Relaxed surfaces of LuAl23B48 (P6/mmm)

Miller indices refer to the conventional cell with roughly a = 6.0 Å, c = 19.8 Å. A slab's termination, or an adsorbate's site, needn't be the most stable one. Unless it was free, the lattice is the bulk crystal's, which may come from another functional.

A (0001) slab (23 Al, 48 B and 1 Lu atoms), relaxed in r2SCAN with the first 36 atoms held:
72
Lattice="5.9951 0 0 -2.9975 5.1919 0 0 0 33.3338" pbc="T T F"
Al 0 0 12.504
Al 2.998 0 12.499
Al -1.499 2.596 12.499
Al 1.499 2.596 12.499
B 1.498 0.865 14.144
B 4.497 0.865 14.144
B 0 1.729 14.144
B 2.998 1.731 14.134
B 0 3.461 14.134
B 2.998 3.463 14.144
B -1.5 4.327 14.144
B 1.5 4.327 14.144
Al 0 0 15.771
Al 2.998 0 15.771
Al -1.499 2.596 15.771
Al 1.499 2.596 15.771
B 1.498 0.865 17.398
B 4.497 0.865 17.398
B 0 1.729 17.398
B 2.998 1.731 17.408
B 0 3.461 17.408
B 2.998 3.463 17.398
B -1.5 4.327 17.398
B 1.5 4.327 17.398
Al 0 0 19.038
Al 2.998 0 19.043
Al -1.499 2.596 19.043
Al 1.499 2.596 19.043
B 1.498 0.865 20.654
B 4.497 0.865 20.654
B 0 1.73 20.654
B 2.998 1.731 20.695
B 0 3.461 20.695
B 2.998 3.462 20.654
B -1.499 4.327 20.654
B 1.499 4.327 20.654
B 1.499 0.865 7.703
B 4.496 0.865 7.703
B 0 1.731 7.703
B 2.998 1.731 7.7
B 0 3.461 7.7
B 2.998 3.461 7.703
B -1.499 4.326 7.703
B 1.499 4.326 7.703
Al 0 0 9.139
Al 2.998 0 9.136
Al -1.499 2.596 9.136
Al 1.499 2.596 9.136
B 1.499 0.866 10.923
B 4.496 0.866 10.923
B 0 1.731 10.923
B 2.998 1.731 10.925
B 0 3.461 10.925
B 2.998 3.46 10.923
B -1.498 4.326 10.923
B 1.498 4.326 10.923
Al 0 0 22.321
Al 2.998 0 22.332
Al -1.499 2.596 22.332
Al 1.499 2.596 22.332
B 1.499 0.866 23.912
B 4.496 0.866 23.912
B 0 1.731 23.912
B 2.998 1.731 23.865
B 0 3.461 23.865
B 2.998 3.46 23.912
B -1.498 4.326 23.912
B 1.498 4.326 23.912
Al 2.998 0 25.667
Al -1.499 2.596 25.667
Al 1.499 2.596 25.667
Lu 0 0 25.89

A (0001) slab (23 Al, 48 B and 1 Lu atoms), relaxed in r2SCAN with the first 44 atoms held:
72
Lattice="5.9951 0 0 -2.9975 5.1919 0 0 0 35.1254" pbc="T T F"
B 1.498 0.865 12.503
B 4.497 0.865 12.503
B 0 1.73 12.503
B 2.998 1.731 12.544
B 0 3.461 12.544
B 2.998 3.462 12.503
B -1.499 4.327 12.503
B 1.499 4.327 12.503
Al 0 0 14.162
Al 2.998 0 14.184
Al -1.499 2.596 14.184
Al 1.499 2.596 14.184
B 1.51 0.872 15.763
B 4.485 0.872 15.763
B 0 1.744 15.763
B 2.998 1.731 15.771
B 2.998 3.448 15.763
B 0 3.461 15.771
B -1.487 4.32 15.763
B 1.487 4.32 15.763
Lu 0 0 17.563
Al 2.998 0 17.563
Al -1.499 2.596 17.563
Al 1.499 2.596 17.563
B 1.51 0.872 19.362
B 4.485 0.872 19.362
B 0 1.744 19.362
B 2.998 1.731 19.354
B 2.998 3.448 19.362
B 0 3.461 19.354
B -1.487 4.32 19.362
B 1.487 4.32 19.362
Al 2.998 0 20.942
Al -1.499 2.596 20.942
Al 1.499 2.596 20.942
Al 0 0 20.963
B 1.498 0.865 22.622
B 4.497 0.865 22.622
B 0 1.73 22.622
B 2.998 1.731 22.582
B 0 3.461 22.582
B 2.998 3.462 22.622
B -1.499 4.327 22.622
B 1.499 4.327 22.622
Al -1.499 2.596 7.721
Al 1.499 2.596 7.721
B 1.5 0.868 9.271
B 4.496 0.868 9.271
B 0 1.726 9.331
B 2.998 1.725 9.331
B 0 3.466 9.331
B 2.998 3.466 9.331
B -1.498 4.324 9.271
B 1.498 4.324 9.271
Al 0 0 10.78
Al 2.998 0 10.783
Al -1.499 2.596 10.868
Al 1.499 2.596 10.868
Al 0 0 24.26
Al 2.998 0 24.258
Al -1.499 2.596 24.343
Al 1.499 2.596 24.343
B 1.499 0.872 25.795
B 4.496 0.872 25.795
B -1.499 4.32 25.795
B 1.499 4.32 25.795
B 0 1.729 25.855
B 2.998 1.728 25.853
B 0 3.464 25.853
B 2.998 3.463 25.855
Al 0 0 27.395
Al 2.998 0 27.407

A (0001) slab (46 Al, 96 B and 2 Lu atoms), relaxed in r2SCAN:
144
Lattice="5.9951 0 0 0 10.3837 0 0 0 35.1254" pbc="T T F"
Lu 0 10.314 7.567
Al 2.998 0.048 7.862
Al 1.524 7.706 7.877
Al 4.471 7.706 7.877
B 0 1.718 9.435
B 0 3.457 9.42
B 2.998 3.456 9.438
B 1.499 4.309 9.43
B 4.496 4.309 9.43
B 1.5 0.858 9.451
B 4.495 0.858 9.451
B 2.998 1.732 9.466
B 1.496 6.045 9.452
B 4.499 6.045 9.452
B 0 6.902 9.495
B 2.998 6.915 9.49
B 0 8.642 9.536
B 1.504 9.5 9.506
B 4.492 9.5 9.506
B 2.998 8.639 9.572
Al 1.489 2.612 10.896
Al 4.506 2.612 10.896
Al 0 5.146 10.903
Al 2.998 5.145 10.903
Al 0 0.034 11.025
Al 2.998 0.042 11.04
Al 1.495 7.758 11.059
Al 4.5 7.758 11.059
B 1.498 0.877 12.703
B 4.498 0.877 12.703
B 0 1.742 12.678
B 2.998 1.742 12.671
B 0 3.47 12.666
B 2.998 3.471 12.678
B 1.499 4.339 12.666
B 4.496 4.339 12.666
B 1.5 6.064 12.69
B 4.495 6.064 12.69
B 0 6.934 12.699
B 2.998 6.93 12.709
B 0 8.662 12.724
B 2.998 8.665 12.705
B 1.497 9.527 12.708
B 4.498 9.527 12.708
Al 0 0.016 14.301
Al 2.998 0.018 14.3
Al 1.499 2.611 14.267
Al 4.497 2.611 14.267
Al 0 5.193 14.268
Al 2.998 5.198 14.27
Al 1.496 7.793 14.311
Al 4.499 7.793 14.311
B 1.499 0.873 15.937
B 4.496 0.873 15.937
B 0 1.74 15.935
B 2.998 1.739 15.935
B 0 3.471 15.925
B 2.998 3.471 15.926
B 1.499 4.334 15.924
B 4.496 4.334 15.924
B 1.499 6.065 15.941
B 4.496 6.065 15.941
B 0 6.931 15.941
B 2.998 6.929 15.937
B 0 8.66 15.948
B 2.998 8.66 15.949
B 1.499 9.529 15.948
B 4.496 9.529 15.948
Al 0 0.011 17.57
Al 2.998 0.009 17.571
Al 1.499 2.603 17.552
Al 4.496 2.603 17.552
Al 0 5.201 17.554
Al 2.998 5.203 17.555
Al 1.499 7.795 17.574
Al 4.496 7.795 17.574
B 1.498 0.873 19.185
B 4.497 0.873 19.185
B 0 1.738 19.188
B 2.998 1.739 19.184
B 0 3.469 19.177
B 2.998 3.468 19.177
B 1.499 4.338 19.178
B 4.496 4.338 19.178
B 1.499 6.065 19.188
B 4.496 6.065 19.188
B 0 6.931 19.19
B 2.998 6.932 19.19
B 0 8.663 19.199
B 2.998 8.662 19.201
B 1.499 9.526 19.202
B 4.496 9.526 19.202
Al 1.501 2.601 20.814
Al 4.494 2.601 20.814
Al 0 5.21 20.825
Al 2.998 5.208 20.825
Al 0 0.006 20.855
Al 2.998 0.001 20.857
Al 1.499 7.802 20.858
Al 4.496 7.802 20.858
B 1.498 0.873 22.436
B 4.497 0.873 22.436
B 0 1.738 22.417
B 2.998 1.742 22.426
B 0 3.473 22.421
B 2.998 3.47 22.402
B 1.5 4.335 22.418
B 4.495 4.335 22.418
B 1.5 6.069 22.423
B 4.495 6.069 22.423
B 2.998 6.934 22.448
B 0 8.663 22.448
B 0 6.934 22.454
B 2.998 8.661 22.459
B 1.499 9.531 22.459
B 4.496 9.531 22.459
Al 1.503 2.566 24.066
Al 4.493 2.566 24.066
Al 0 5.234 24.085
Al 2.998 5.226 24.101
Al 1.508 7.804 24.229
Al 4.487 7.804 24.229
Al 0 10.336 24.223
Al 2.998 10.338 24.223
B 0 1.723 25.635
B 2.998 1.71 25.63
B 0 3.447 25.553
B 2.998 3.45 25.589
B 1.494 4.308 25.62
B 4.501 4.308 25.62
B 1.502 0.853 25.673
B 4.493 0.853 25.673
B 1.497 6.05 25.674
B 4.498 6.05 25.674
B 0 6.924 25.66
B 2.998 6.91 25.69
B 0 8.648 25.687
B 2.998 8.649 25.706
B 1.499 9.501 25.695
B 4.496 9.501 25.695
Al 1.474 2.514 27.248
Al 4.521 2.514 27.248
Al 0 5.24 27.264
Lu 2.998 5.122 27.559
